Relaxed structures from a DFT study of these cases:
- the reaction Ni* + TMEDA(g) → Ni(TMEDA)* (TMEDA = tetramethylethylenediamine) at the added Ni atom (originally bonded to 4 Cl) on NiCl2(10-14) with one added NiCl2 unit
- the reaction Ni(TMEDA)* + 2 Cl* → NiCl2(TMEDA)(g) (TMEDA = tetramethylethylenediamine) at the added Ni atom (originally bonded to 4 Cl) on NiCl2(10-14) with one added NiCl2 unit
- the reaction Ni* + 2 Cl* → NiCl2(g) at the added Ni atom (originally bonded to 4 Cl) on NiCl2(10-14) with one added NiCl2 unit
- the reaction Ni* + 2 Cl* + TMEDA(g) → NiCl2(TMEDA)(g) (TMEDA = tetramethylethylenediamine) at the added Ni atom (originally bonded to 4 Cl) on NiCl2(10-14) with one added NiCl2 unit
- the etch reaction NiCl2(s) + TMEDA(g) → NiCl2(TMEDA)(g) (TMEDA = tetramethylethylenediamine) of bulk NiCl2 (R-3m)
- the added Ni atom (originally bonded to 4 Cl) carrying 1 TMEDA (TMEDA = tetramethylethylenediamine) on NiCl2(10-14) with one added NiCl2 unit

They can include metastable forms and reference structures, such as a clean host or a free molecule. Learned potentials proposed many of the starting structures, and made any amorphous part.

A slab (C6Cl50H16N2Ni25, net moment 50 μB), relaxed in r2SCAN+rVV10 with the first 18 atoms held:
99
Lattice="12.4831 0 0 -4.6805 11.5724 0 0 0 30" pbc="T T F"
Cl 9.55 1.821 6
Cl 6.689 3.749 6
Cl 3.828 5.678 6
Cl 0.968 7.607 6
Cl -1.893 9.536 6
Cl 7.73 11.464 6
Cl 4.924 1.132 6.312
Cl 2.064 3.06 6.312
Cl -0.797 4.989 6.312
Cl 8.825 6.918 6.312
Cl 5.965 8.847 6.312
Cl 3.104 10.775 6.312
Ni 7.295 1.563 6.384
Ni 4.435 3.492 6.384
Ni 1.574 5.42 6.384
Ni -1.287 7.349 6.384
Ni 8.336 9.278 6.384
Ni 5.475 11.207 6.384
Cl 2.493 0.644 8.746
Ni 4.858 1.04 8.7
Cl 7.227 1.458 8.699
Ni 1.991 2.971 8.728
Cl 4.355 3.382 8.698
Ni -0.856 4.89 8.738
Cl 1.498 5.311 8.704
Ni 8.771 6.829 8.721
Cl -1.357 7.235 8.702
Cl 3.564 8.36 8.746
Ni 5.914 8.77 8.715
Cl 8.268 9.176 8.703
Cl 0.705 10.281 8.726
Ni 3.055 10.694 8.708
Cl 5.412 11.108 8.704
Cl -0.352 2.565 8.81
Cl 9.281 4.496 8.778
Cl 6.418 6.44 8.753
Ni 2.462 0.58 11.123
Cl 4.829 0.972 11.063
Cl 1.971 2.918 11.12
Cl 6.858 4.056 11.145
Cl -0.901 4.846 11.139
Ni 6.373 6.382 11.138
Cl 8.72 6.776 11.112
Ni 3.518 8.3 11.126
Cl 5.864 8.704 11.11
Cl -1.69 9.8 11.117
Ni 0.661 10.219 11.104
Cl 3.01 10.619 11.093
Ni -0.386 2.503 11.235
Ni 9.233 4.438 11.174
Cl 4.012 5.961 11.171
Cl 1.167 7.869 11.164
Cl 9.756 2.115 11.296
Cl 0.126 0.196 11.367
Ni -1.705 9.706 13.419
Cl 2.601 0.523 13.482
Ni 6.769 3.913 13.45
Ni 3.942 5.862 13.483
Ni 1.104 7.798 13.486
Cl 0.631 10.138 13.504
Cl 7.311 1.691 13.602
Cl -0.435 2.487 13.644
Cl 9.1 4.418 13.576
Cl 6.292 6.298 13.571
Cl 3.467 8.235 13.553
Ni 9.63 2.093 13.717
Cl 8.527 9.461 13.788
Ni 0.277 0.194 13.922
Cl 4.522 3.673 13.89
Cl 1.703 5.616 13.923
Cl -1.143 7.529 13.889
Cl 5.607 11.332 13.927
H 2.075 2.029 15.617
H 7.011 9.948 15.814
Ni 4.233 11.455 15.813
H 5.156 8.598 15.88
N 0.792 0.398 16.042
H -1.882 11.307 15.96
Cl 9.421 2.1 16.091
H 0.441 2.48 16.14
H -3.074 10.021 16.246
C 1.26 1.782 16.295
Cl 2.262 10.931 16.545
C -2.809 11.052 16.471
H 11.345 0.908 16.616
C 6.852 10.35 16.813
C 12.099 0.181 16.912
C 4.954 8.909 16.906
H 3.887 8.842 17.101
N 5.395 10.311 17.079
H 1.615 1.864 17.328
H 7.342 9.669 17.522
H -2.646 11.163 17.549
H 5.507 8.257 17.592
H -0.091 0.412 17.946
C 5.111 10.75 18.46
H 10.05 0.229 18.572
H 4.047 10.632 18.651
H 5.69 10.149 19.171

A slab (C6Cl50H16N2Ni25, net moment 50 μB), relaxed in r2SCAN+rVV10 with the first 18 atoms held:
99
Lattice="12.4831 0 0 -4.6805 11.5724 0 0 0 30" pbc="T T F"
Cl 9.55 1.821 6
Cl 6.689 3.749 6
Cl 3.828 5.678 6
Cl 0.968 7.607 6
Cl -1.893 9.536 6
Cl 7.73 11.464 6
Cl 4.924 1.132 6.312
Cl 2.064 3.06 6.312
Cl -0.797 4.989 6.312
Cl 8.825 6.918 6.312
Cl 5.965 8.847 6.312
Cl 3.104 10.775 6.312
Ni 7.295 1.563 6.384
Ni 4.435 3.492 6.384
Ni 1.574 5.42 6.384
Ni -1.287 7.349 6.384
Ni 8.336 9.278 6.384
Ni 5.475 11.207 6.384
Cl 2.514 0.645 8.741
Ni 4.867 1.047 8.714
Cl 7.226 1.459 8.703
Ni 1.998 2.972 8.716
Cl 4.364 3.385 8.699
Ni -0.859 4.9 8.73
Cl 1.501 5.31 8.703
Ni 8.768 6.826 8.721
Cl -1.359 7.241 8.703
Ni 5.908 8.762 8.714
Cl 8.265 9.172 8.699
Cl 0.695 10.289 8.748
Ni 3.047 10.692 8.717
Cl 5.404 11.103 8.702
Cl -0.358 2.574 8.769
Cl 9.279 4.497 8.782
Cl 6.419 6.431 8.753
Cl 3.556 8.36 8.752
Cl 0.122 0.158 11.145
Ni 2.474 0.58 11.127
Cl 4.816 0.981 11.101
Cl 1.964 2.902 11.102
Cl -0.893 4.842 11.128
Ni 6.375 6.373 11.144
Cl 8.72 6.775 11.111
Ni 3.513 8.295 11.136
Cl 5.866 8.696 11.102
Ni 0.653 10.223 11.133
Cl 2.999 10.623 11.103
Ni -0.401 2.508 11.164
Cl 6.868 4.042 11.182
Ni 9.238 4.436 11.183
Cl 4.019 5.952 11.169
Cl 1.153 7.879 11.183
Cl -1.71 9.811 11.158
Cl 9.737 2.111 11.284
Ni 0.05 0.062 13.446
Cl -0.376 2.398 13.55
Ni 6.808 3.936 13.494
Ni 3.949 5.876 13.486
Ni 1.112 7.821 13.507
Cl 3.482 8.225 13.532
Ni -1.747 9.72 13.473
Cl 0.598 10.167 13.527
Cl 2.423 0.489 13.555
Cl 9.158 4.415 13.577
Cl 6.313 6.311 13.572
Ni 9.693 2.048 13.729
Cl 7.362 1.748 13.846
Cl 5.58 11.315 13.791
Cl 4.547 3.696 13.914
Cl 1.704 5.63 13.921
Cl -1.146 7.551 13.92
Cl 8.47 9.447 13.873
H 6.179 9.375 15.611
H 7.401 11.393 16.024
Cl 9.916 2.174 16.089
Cl 2.771 10.283 16.256
Ni 9.032 0.163 16.639
C 5.98 9.265 16.674
H 5.011 8.787 16.801
H 6.774 8.658 17.125
C 7.25 11.259 17.093
N 5.947 10.604 17.305
H 8.057 10.632 17.489
H 11.951 0.669 17.559
H 7.513 2.399 18.351
H 6.572 0.207 18.646
H 9.245 2.658 18.569
N 8.624 0.646 18.66
C 5.666 10.466 18.75
C 8.392 2.079 18.909
H 4.895 9.702 18.857
H 2.906 10.407 19.027
H 10.616 0.987 19.174
C 2.784 11.473 19.187
C 9.867 0.208 19.33
H 6.56 10.115 19.281
H 8.224 2.252 19.979
H 7.346 0.116 20.256
H 9.706 0.113 20.412

A slab (C6Cl50H16N2Ni25, net moment 50 μB), relaxed in r2SCAN+rVV10 with the first 18 atoms held:
99
Lattice="12.4831 0 0 -4.6805 11.5724 0 0 0 30" pbc="T T F"
Cl 9.55 1.821 6
Cl 6.689 3.749 6
Cl 3.828 5.678 6
Cl 0.968 7.607 6
Cl -1.893 9.536 6
Cl 7.73 11.464 6
Cl 4.924 1.132 6.312
Cl 2.064 3.06 6.312
Cl -0.797 4.989 6.312
Cl 8.825 6.918 6.312
Cl 5.965 8.847 6.312
Cl 3.104 10.775 6.312
Ni 7.295 1.563 6.384
Ni 4.435 3.492 6.384
Ni 1.574 5.42 6.384
Ni -1.287 7.349 6.384
Ni 8.336 9.278 6.384
Ni 5.475 11.207 6.384
Cl 2.506 0.641 8.744
Ni 4.865 1.045 8.711
Cl 7.228 1.458 8.702
Ni 1.995 2.971 8.718
Cl 4.359 3.382 8.699
Ni -0.859 4.898 8.73
Cl 1.5 5.311 8.702
Ni 8.768 6.828 8.721
Cl -1.357 7.239 8.702
Ni 5.908 8.764 8.717
Cl 8.266 9.172 8.7
Cl 0.701 10.288 8.75
Ni 3.051 10.693 8.718
Cl 5.408 11.104 8.702
Cl -0.359 2.571 8.774
Cl 9.277 4.498 8.779
Cl 6.414 6.435 8.758
Cl 3.557 8.362 8.754
Ni 2.465 0.575 11.121
Cl 4.82 0.982 11.093
Cl 1.961 2.904 11.103
Cl -0.895 4.845 11.125
Ni 6.375 6.377 11.147
Cl 8.721 6.781 11.109
Ni 3.516 8.297 11.14
Cl 5.863 8.702 11.108
Ni 0.661 10.228 11.135
Cl 3.009 10.627 11.106
Cl 0.105 0.162 11.212
Ni -0.397 2.506 11.175
Cl 6.869 4.046 11.179
Ni 9.236 4.446 11.178
Cl 4.016 5.954 11.177
Cl 1.161 7.883 11.19
Cl -1.694 9.805 11.15
Cl 9.74 2.116 11.297
Cl 2.463 0.509 13.514
Ni 6.803 3.948 13.493
Ni 3.95 5.871 13.495
Ni 1.121 7.819 13.519
Cl 3.482 8.228 13.543
Ni -1.725 9.714 13.459
Cl 0.617 10.169 13.539
Ni 0.115 0.105 13.578
Cl -0.386 2.437 13.561
Cl 9.154 4.452 13.574
Cl 6.31 6.312 13.571
Ni 9.695 2.125 13.73
Cl 7.382 1.758 13.804
Cl 8.498 9.442 13.823
Cl 4.547 3.688 13.918
Cl 1.706 5.626 13.931
Cl -1.13 7.547 13.923
Cl 5.6 11.302 13.873
H 0.156 0.432 15.63
H 1.734 2.572 15.727
H 3.402 0.653 15.978
H 6.92 9.443 15.987
Ni 4.709 11.554 16.019
Cl 9.879 2.187 16.094
Cl 2.927 10.363 16.314
H -3.689 10.661 16.441
C 0.58 0.083 16.615
C 1.434 2.36 16.765
H 5.487 8.853 16.843
H 0.39 2.654 16.881
C 6.407 9.427 16.947
C 2.98 0.506 16.981
N 1.606 0.958 17.102
H -1.631 11.022 17.243
H 2.047 2.975 17.427
N 6.057 10.8 17.364
C 11.951 0.032 17.662
H 3.601 1.068 17.682
H 7.053 8.955 17.696
H 11.622 1.045 17.89
H 4.396 10.133 18.48
C 5.286 10.737 18.63
H 7.73 11.19 18.568
H 9.67 0.174 18.919
H 5.908 10.306 19.421

A slab (C6Cl50H16N2Ni25, net moment 50 μB), relaxed in r2SCAN+rVV10 with the first 18 atoms held:
99
Lattice="12.4831 0 0 -4.6805 11.5724 0 0 0 30" pbc="T T F"
Cl 9.55 1.821 6
Cl 6.689 3.749 6
Cl 3.828 5.678 6
Cl 0.968 7.607 6
Cl -1.893 9.536 6
Cl 7.73 11.464 6
Cl 4.924 1.132 6.312
Cl 2.064 3.06 6.312
Cl -0.797 4.989 6.312
Cl 8.825 6.918 6.312
Cl 5.965 8.847 6.312
Cl 3.104 10.775 6.312
Ni 7.295 1.563 6.384
Ni 4.435 3.492 6.384
Ni 1.574 5.42 6.384
Ni -1.287 7.349 6.384
Ni 8.336 9.278 6.384
Ni 5.475 11.207 6.384
Cl 2.492 0.643 8.749
Ni 4.858 1.039 8.702
Cl 7.226 1.458 8.699
Ni 1.99 2.97 8.729
Cl 4.354 3.381 8.698
Ni -0.857 4.89 8.739
Cl 1.498 5.31 8.704
Ni 8.77 6.829 8.722
Cl -1.358 7.236 8.703
Cl 3.564 8.36 8.747
Ni 5.912 8.77 8.717
Cl 8.266 9.175 8.703
Cl 0.705 10.281 8.728
Ni 3.054 10.693 8.71
Cl 5.413 11.106 8.704
Cl -0.353 2.564 8.812
Cl 9.28 4.497 8.779
Cl 6.417 6.442 8.753
Ni 2.462 0.58 11.126
Cl 4.829 0.972 11.066
Cl 1.97 2.915 11.124
Cl 6.857 4.059 11.146
Cl -0.902 4.846 11.141
Ni 6.372 6.383 11.141
Cl 8.717 6.777 11.114
Ni 3.517 8.301 11.128
Cl 5.862 8.704 11.115
Cl -1.691 9.802 11.12
Ni 0.661 10.219 11.107
Cl 3.011 10.62 11.096
Ni -0.388 2.503 11.236
Ni 9.232 4.44 11.176
Cl 4.011 5.962 11.173
Cl 1.167 7.87 11.165
Cl 9.753 2.116 11.302
Cl 0.125 0.196 11.37
Ni -1.707 9.706 13.422
Cl 2.6 0.521 13.488
Ni 6.765 3.918 13.453
Ni 3.939 5.861 13.485
Ni 1.1 7.798 13.487
Cl 0.631 10.137 13.509
Cl 7.31 1.694 13.601
Cl -0.438 2.486 13.648
Cl 9.097 4.425 13.577
Cl 6.289 6.299 13.575
Cl 3.465 8.233 13.556
Ni 9.627 2.097 13.717
Cl 8.523 9.462 13.792
Ni 0.275 0.192 13.926
Cl 4.519 3.673 13.892
Cl 1.699 5.615 13.924
Cl -1.146 7.528 13.89
Cl 5.594 11.333 13.933
H 2.092 2.007 15.632
H 6.983 9.953 15.82
Ni 4.216 11.474 15.816
H 5.122 8.607 15.909
N 0.785 0.392 16.046
H -1.897 11.28 15.966
Cl 9.416 2.116 16.087
H 0.457 2.48 16.131
C 1.265 1.773 16.299
H -3.102 10.008 16.26
C -2.826 11.037 16.479
H 11.339 0.918 16.609
Cl 2.243 10.968 16.558
C 6.828 10.359 16.818
C 12.086 0.188 16.912
C 4.921 8.931 16.93
H 3.853 8.875 17.126
N 5.372 10.332 17.088
H 1.607 1.854 17.337
H 7.316 9.678 17.528
H 5.468 8.283 17.625
H -2.66 11.152 17.556
H -0.106 0.421 17.946
C 5.095 10.786 18.465
H 10.04 0.265 18.567
H 4.031 10.675 18.661
H 5.674 10.19 19.181

A slab (C6Cl50H16N2Ni25, net moment 50 μB), relaxed in r2SCAN+rVV10 with the first 18 atoms held:
99
Lattice="12.4831 0 0 -4.6805 11.5724 0 0 0 30" pbc="T T F"
Cl 9.55 1.821 6
Cl 6.689 3.749 6
Cl 3.828 5.678 6
Cl 0.968 7.607 6
Cl -1.893 9.536 6
Cl 7.73 11.464 6
Cl 4.924 1.132 6.312
Cl 2.064 3.06 6.312
Cl -0.797 4.989 6.312
Cl 8.825 6.918 6.312
Cl 5.965 8.847 6.312
Cl 3.104 10.775 6.312
Ni 7.295 1.563 6.384
Ni 4.435 3.492 6.384
Ni 1.574 5.42 6.384
Ni -1.287 7.349 6.384
Ni 8.336 9.278 6.384
Ni 5.475 11.207 6.384
Ni 4.865 1.047 8.718
Cl 7.224 1.458 8.703
Ni 1.996 2.97 8.723
Cl 4.358 3.384 8.7
Ni -0.857 4.896 8.726
Cl 1.501 5.312 8.702
Cl 6.413 6.434 8.746
Ni 8.768 6.823 8.716
Cl -1.359 7.239 8.702
Ni 5.908 8.763 8.717
Cl 8.265 9.168 8.7
Ni 3.048 10.693 8.719
Cl 5.406 11.101 8.703
Cl 2.516 0.643 8.755
Cl -0.352 2.571 8.774
Cl 9.28 4.493 8.756
Cl 3.557 8.362 8.752
Cl 0.697 10.29 8.754
Ni 2.471 0.581 11.144
Cl 4.82 0.98 11.111
Cl 1.963 2.906 11.112
Cl 6.858 4.035 11.14
Ni 9.235 4.415 11.146
Cl -0.899 4.839 11.12
Ni 6.373 6.368 11.131
Cl 8.719 6.761 11.102
Ni 3.515 8.302 11.137
Cl 5.863 8.691 11.111
Ni 0.656 10.229 11.138
Cl 3.003 10.623 11.11
Cl 0.128 0.159 11.17
Ni -0.403 2.501 11.18
Cl 4.01 5.958 11.165
Cl 1.156 7.884 11.162
Cl -1.701 9.808 11.166
Cl 9.743 2.103 11.27
Ni 6.783 3.905 13.441
Ni 0.035 0.053 13.486
Cl 9.149 4.397 13.531
Ni 3.941 5.857 13.475
Ni 1.092 7.793 13.472
Ni -1.772 9.722 13.478
Cl 2.425 0.486 13.561
Cl -0.39 2.41 13.57
Cl 6.307 6.283 13.558
Cl 3.454 8.212 13.557
Cl 0.602 10.14 13.557
Cl 7.346 1.73 13.783
Ni 9.681 2.013 13.758
Cl 5.604 11.319 13.793
Cl 4.527 3.674 13.886
Cl 1.683 5.603 13.878
Cl -1.167 7.527 13.868
Cl 8.472 9.434 13.905
H -1.232 4.598 15.463
H 7.711 4.331 15.754
H 9.368 5.756 15.852
Cl 9.818 2.11 16.143
H -0.277 5.935 16.139
C -0.781 4.993 16.37
H 6.197 4.707 16.625
H 6.908 3.067 16.686
C 7.13 4.132 16.654
H -0.052 4.275 16.744
H -2.581 7.118 16.829
C 9.578 6.071 16.875
N -1.819 5.209 17.398
H 7.529 6.549 17.35
C 8.346 5.935 17.747
N 7.928 4.512 17.835
Ni 9.703 3.489 17.908
H -0.743 6.785 18.306
C -1.184 5.821 18.582
H 8.555 6.276 18.762
C 7.114 4.291 19.046
H 6.214 4.916 19.015
H -0.41 5.153 18.953
H 6.822 3.243 19.09
H -1.908 5.957 19.38
H 7.706 4.52 19.928
Cl 10.118 3.036 19.985
